Relaxed surfaces of Cd3GeO5 (P4/nmm)

Miller indices refer to the conventional cell with roughly a = 7.0 Å, c = 5.0 Å. A slab's termination, or an adsorbate's site, needn't be the most stable one. Unless it was free, the lattice is the bulk crystal's, which may come from another functional.

A (101) slab (18 Cd, 6 Ge and 30 O atoms), relaxed in r2SCAN with the first 24 atoms held:
54
Lattice="6.9159 0 0 0 8.6092 0 0 0 26.7365" pbc="T T F"
O 3.817 2.315 11.156
O 6.557 2.315 11.156
Cd 0 4.58 11.309
Cd 3.458 4.58 11.309
O 0.359 6.846 11.462
O 3.099 6.846 11.462
Cd 5.187 7.388 12.193
Ge 1.729 7.496 12.339
O 1.729 0.637 12.4
O 5.187 5.168 12.705
O 1.729 3.555 12.829
Cd 0 1.803 13.368
Cd 3.458 1.803 13.368
O 5.187 0.05 13.908
O 1.729 7.046 14.031
O 5.187 2.968 14.337
Ge 5.187 4.718 14.398
Cd 1.729 4.826 14.544
O 3.817 5.369 15.275
O 6.557 5.369 15.275
Cd 0 7.634 15.428
Cd 3.458 7.634 15.428
O 0.359 1.29 15.58
O 3.099 1.29 15.58
O 0.281 4.073 7.295
O 3.11 3.97 7.362
Cd 2.924 1.907 7.822
Cd 5.233 4.304 8.031
Ge 1.656 4.662 8.125
O 1.76 6.406 8.249
O 5.021 2.146 8.567
O 2.027 0.396 8.95
Cd 3.524 7.292 9.279
Cd 0.119 7.394 9.274
O 5.176 5.724 9.677
O 1.718 4.106 9.855
Ge 5.186 1.681 10.225
O 5.301 8.531 10.17
Cd 1.701 1.887 10.513
Cd 5.159 1.718 16.224
Ge 1.728 1.924 16.511
O 1.843 3.683 16.566
O 5.176 8.109 16.881
O 1.718 6.491 17.059
Cd 3.577 4.821 17.462
Cd 0.066 4.923 17.457
O 5.485 3.209 17.786
O 1.563 1.459 18.17
O 5.218 5.809 18.487
Ge 5.114 7.553 18.611
Cd 1.775 7.911 18.705
Cd 6.382 1.699 18.915
O 3.739 8.142 19.441
O 6.568 8.245 19.374

A (101) slab (18 Cd, 6 Ge and 30 O atoms), relaxed in r2SCAN with the first 22 atoms held:
54
Lattice="6.9159 0 0 0 8.6092 0 0 0 26.5838" pbc="T T F"
O 3.817 2.315 11.156
O 6.557 2.315 11.156
Cd 0 4.58 11.309
Cd 3.458 4.58 11.309
O 0.359 6.846 11.462
O 3.099 6.846 11.462
Cd 5.187 7.388 12.193
Ge 1.729 7.496 12.339
O 1.729 0.637 12.4
O 5.187 5.168 12.705
O 1.729 3.555 12.829
Cd 0 1.803 13.368
Cd 3.458 1.803 13.368
O 5.187 0.05 13.908
O 1.729 7.046 14.031
O 5.187 2.968 14.337
Ge 5.187 4.718 14.398
Cd 1.729 4.826 14.544
O 3.817 5.369 15.275
O 6.557 5.369 15.275
Cd 0 7.634 15.428
Cd 3.458 7.634 15.428
O 0.307 3.877 7.358
O 3.151 3.877 7.358
Cd 0.27 1.655 7.571
Cd 3.188 1.655 7.571
Cd 5.187 4.366 8.027
Ge 1.729 4.586 8.131
O 1.729 6.335 8.173
O 5.187 2.111 8.546
O 1.729 0.462 8.849
Cd 0.041 7.311 9.278
Cd 3.417 7.311 9.278
O 5.187 5.792 9.585
O 1.729 4.087 9.848
O 5.187 8.524 10.138
Ge 5.187 1.659 10.281
Cd 1.729 1.878 10.548
O 0.375 1.231 15.521
O 3.083 1.231 15.521
Cd 5.187 1.661 16.397
Ge 1.729 1.85 16.502
O 1.729 3.624 16.504
O 5.187 8.081 16.82
O 5.187 3.45 17.412
O 1.729 6.225 17.414
Cd 3.479 4.772 17.504
Cd 6.895 4.772 17.504
O 1.729 1.388 18.134
O 5.187 5.808 18.427
Ge 5.187 7.554 18.56
Cd 1.729 7.957 18.799
O 3.732 8.076 19.327
O 6.641 8.076 19.327

A (101) slab (18 Cd, 6 Ge and 30 O atoms), relaxed in r2SCAN with the first 22 atoms held:
54
Lattice="6.9159 0 0 0 8.6092 0 0 0 26.5838" pbc="T T F"
O 3.817 2.315 11.156
O 6.557 2.315 11.156
Cd 0 4.58 11.309
Cd 3.458 4.58 11.309
O 0.359 6.846 11.462
O 3.099 6.846 11.462
Cd 5.187 7.388 12.193
Ge 1.729 7.496 12.339
O 1.729 0.637 12.4
O 5.187 5.168 12.705
O 1.729 3.555 12.829
Cd 0 1.803 13.368
Cd 3.458 1.803 13.368
O 5.187 0.05 13.908
O 1.729 7.046 14.031
O 5.187 2.968 14.337
Ge 5.187 4.718 14.398
Cd 1.729 4.826 14.544
O 3.817 5.369 15.275
O 6.557 5.369 15.275
Cd 0 7.634 15.428
Cd 3.458 7.634 15.428
O 0.308 3.876 7.356
O 3.15 3.876 7.356
Cd 0.265 1.656 7.573
Cd 3.193 1.656 7.573
Cd 5.187 4.37 8.02
Ge 1.729 4.585 8.13
O 1.729 6.335 8.174
O 5.187 2.116 8.548
O 1.729 0.469 8.841
Cd 0.039 7.31 9.276
Cd 3.419 7.31 9.276
O 5.187 5.789 9.585
O 1.729 4.087 9.848
O 5.187 8.525 10.137
Ge 5.187 1.659 10.282
Cd 1.729 1.878 10.548
O 0.374 1.237 15.521
O 3.084 1.237 15.521
Cd 5.187 1.67 16.389
Ge 1.729 1.858 16.499
O 1.729 3.629 16.498
O 5.187 8.09 16.825
O 1.729 6.279 17.338
O 5.187 3.447 17.436
Cd 3.475 4.789 17.497
Cd 6.899 4.789 17.497
O 1.729 1.397 18.132
O 5.187 5.813 18.433
Ge 5.187 7.561 18.563
Cd 1.729 7.964 18.793
O 3.732 8.069 19.336
O 6.642 8.069 19.336

A (201) slab (24 Cd, 8 Ge and 40 O atoms), relaxed in r2SCAN with the first 32 atoms held:
72
Lattice="6.9159 0 0 0 12.3688 0 0 0 26.4728" pbc="T T F"
O 0.359 0.446 11.193
O 3.099 0.446 11.193
O 1.729 3.022 11.278
Cd 5.187 1.2 11.701
Ge 1.729 1.351 11.803
Cd 0 4.443 11.803
Cd 3.458 4.443 11.803
Ge 5.187 7.535 11.803
Cd 0 10.627 11.803
Cd 3.458 10.627 11.803
Cd 1.729 7.686 11.904
O 5.187 5.864 12.328
O 3.817 8.44 12.413
O 6.557 8.44 12.413
O 5.187 2.97 12.895
O 5.187 11.647 12.924
O 1.729 1.49 13.549
O 1.729 10.167 13.578
O 0.359 4.696 14.059
O 3.099 4.696 14.059
O 1.729 7.273 14.145
Cd 5.187 5.451 14.568
Cd 0 2.509 14.67
Cd 3.458 2.509 14.67
Ge 1.729 5.602 14.67
Cd 0 8.694 14.67
Cd 3.458 8.694 14.67
Ge 5.187 11.786 14.67
Cd 1.729 11.936 14.771
O 5.187 10.115 15.195
O 3.817 0.322 15.28
O 6.557 0.322 15.28
O 5.187 5.275 7.763
O 1.729 1.464 8.224
O 1.729 11.088 8.296
O 0.293 8.522 8.42
O 3.165 8.522 8.42
O 5.187 2.028 8.566
Ge 5.187 3.772 8.718
Cd 0.037 0.278 8.783
Cd 3.421 0.278 8.783
Cd 5.187 9.387 8.806
Ge 1.729 9.46 8.867
Cd 3.479 6.396 8.989
Cd 6.895 6.396 8.989
Cd 1.729 3.332 9.069
O 5.187 11.414 9.528
O 3.705 4.192 9.643
O 6.669 4.192 9.643
O 5.187 7.464 10.069
O 1.729 6.033 10.54
O 1.729 9.638 10.674
O 5.187 3.498 15.798
O 5.187 7.104 15.933
O 1.729 5.673 16.404
O 0.247 8.945 16.829
O 3.211 8.945 16.829
O 1.729 1.722 16.945
Cd 5.187 9.805 17.404
Cd 0.021 6.741 17.484
Cd 3.437 6.741 17.484
Ge 5.187 3.676 17.606
Cd 3.495 0.49 17.69
Cd 6.879 0.49 17.69
Cd 1.729 3.749 17.667
Ge 1.729 9.365 17.755
O 1.729 11.108 17.906
O 3.75 4.615 18.053
O 6.623 4.615 18.053
O 5.187 2.049 18.177
O 5.187 11.673 18.249
O 1.729 7.861 18.709

A (100) slab (12 Cd, 4 Ge and 20 O atoms), relaxed in r2SCAN with the first 14 atoms held:
36
Lattice="5.1273 0 0 0 6.9159 0 0 0 28.2118" pbc="T T F"
O 1.092 0.359 12.377
Ge 0 1.729 12.377
O 1.092 3.099 12.377
Cd 0.181 5.187 12.377
O 3.174 5.187 12.377
O 4.036 1.729 13.747
Cd 2.564 0 14.106
Cd 2.564 3.458 14.106
O 1.092 5.187 14.465
O 1.953 1.729 15.835
Cd 4.946 1.729 15.835
O 4.036 3.817 15.835
Ge 0 5.187 15.835
O 4.036 6.557 15.835
O 0.848 5.079 7.24
Cd 2.205 3.629 7.812
Ge 5.09 5.287 8.725
O 4.024 6.66 8.825
O 4.066 3.825 8.903
Cd 4.879 1.722 8.995
O 1.858 2.002 9.206
O 1.082 5.257 10.119
Cd 2.474 0.089 10.482
Cd 2.635 3.59 10.8
O 4.001 1.735 11.044
O 1.126 5.193 17.168
Cd 2.493 0.132 17.412
Cd 2.654 3.547 17.729
O 4.045 1.799 18.093
O 3.269 5.46 19.005
Cd 0.248 5.18 19.217
O 1.061 0.367 19.309
O 1.104 3.202 19.387
Ge 0.037 1.829 19.487
Cd 2.923 0.172 20.4
O 4.279 1.621 20.972

A (001) slab (12 Cd, 4 Ge and 20 O atoms), relaxed in r2SCAN:
36
Lattice="6.9159 0 0 0 6.9159 0 0 0 24.6346" pbc="T T F"
Cd 3.169 0.289 7.772
O 1.729 1.729 7.841
Cd 0.289 3.169 7.772
O 5.127 0.352 8.655
O 5.247 3.106 8.655
O 0.352 5.127 8.655
O 3.106 5.247 8.655
Cd 5.187 5.187 9.546
Ge 5.187 1.729 9.727
Ge 1.729 5.187 9.727
Cd 1.729 1.729 10.074
O 6.543 1.703 10.848
O 3.83 1.755 10.848
O 1.755 3.83 10.848
O 1.703 6.543 10.848
O 5.187 5.187 11.711
Cd 3.532 3.532 12.268
Cd 6.842 6.842 12.268
Cd 3.384 0.074 12.367
Cd 0.074 3.384 12.367
O 1.729 1.729 12.924
O 5.161 0.373 13.786
O 5.213 3.085 13.786
O 0.373 5.161 13.786
O 3.085 5.213 13.786
Cd 5.187 5.187 14.56
Ge 5.187 1.729 14.907
Ge 1.729 5.187 14.907
Cd 1.729 1.729 15.088
O 6.564 1.669 15.98
O 3.81 1.789 15.98
O 1.789 3.81 15.98
O 1.669 6.564 15.98
O 5.187 5.187 16.794
Cd 3.747 3.747 16.863
Cd 6.627 6.627 16.863
